Relaxed structures: P-6m2 WC(10-10) on P-6m2 TaN(10-10)

1 cell of WC(10-10) on 1 of TaN(10-10), with [0001] along [0001]; the film is strained by +1.7% and +0.9% in the plane and −0.7% along its normal. The learned potential PET-MAD placed the film on the substrate, for up to three pairs of terminations. DFT then relaxed up to 6 Å on each side of the interface, with the rest of the substrate held and the rest of the film rigid, and the same atoms of each slab alone.

The interface (5 C, 5 N, 5 Ta and 5 W atoms), relaxed in r2SCAN+rVV10:
20
Lattice="2.8808 0 0 0 2.9305 0 0 0 38.4" pbc="T T F"
Ta 0.001 0.002 7.696
N 1.439 1.467 8.53
Ta 0.002 1.465 10.214
N 1.438 2.929 11.065
Ta 0 0 12.748
N 1.44 1.465 13.594
Ta 0.001 1.465 15.294
N 1.441 0 16.123
Ta 0.002 0 17.901
N 1.443 1.465 18.484
C 0.004 0 20.134
W 1.444 1.465 20.77
C 0.004 1.465 22.462
W 1.445 0 23.299
C 0.005 0 24.972
W 1.445 1.465 25.801
C 0 1.465 27.464
W 1.443 2.93 28.311
C 0.001 2.929 30.014
W 1.442 1.464 30.715

The strained slab of P-6m2 WC(10-10) alone (5 C and 5 W atoms), relaxed in r2SCAN+rVV10:
10
Lattice="2.8808 0 0 0 2.9305 0 0 0 24" pbc="T T F"
C 0.006 0.004 6.74
W 1.446 1.469 7.328
C 0.006 1.469 9.033
W 1.446 0.004 9.846
C 0.006 0.004 11.519
W 1.446 1.469 12.348
C 0.001 1.47 14.011
W 1.444 0.004 14.858
C 0.002 0.003 16.561
W 1.443 1.468 17.262
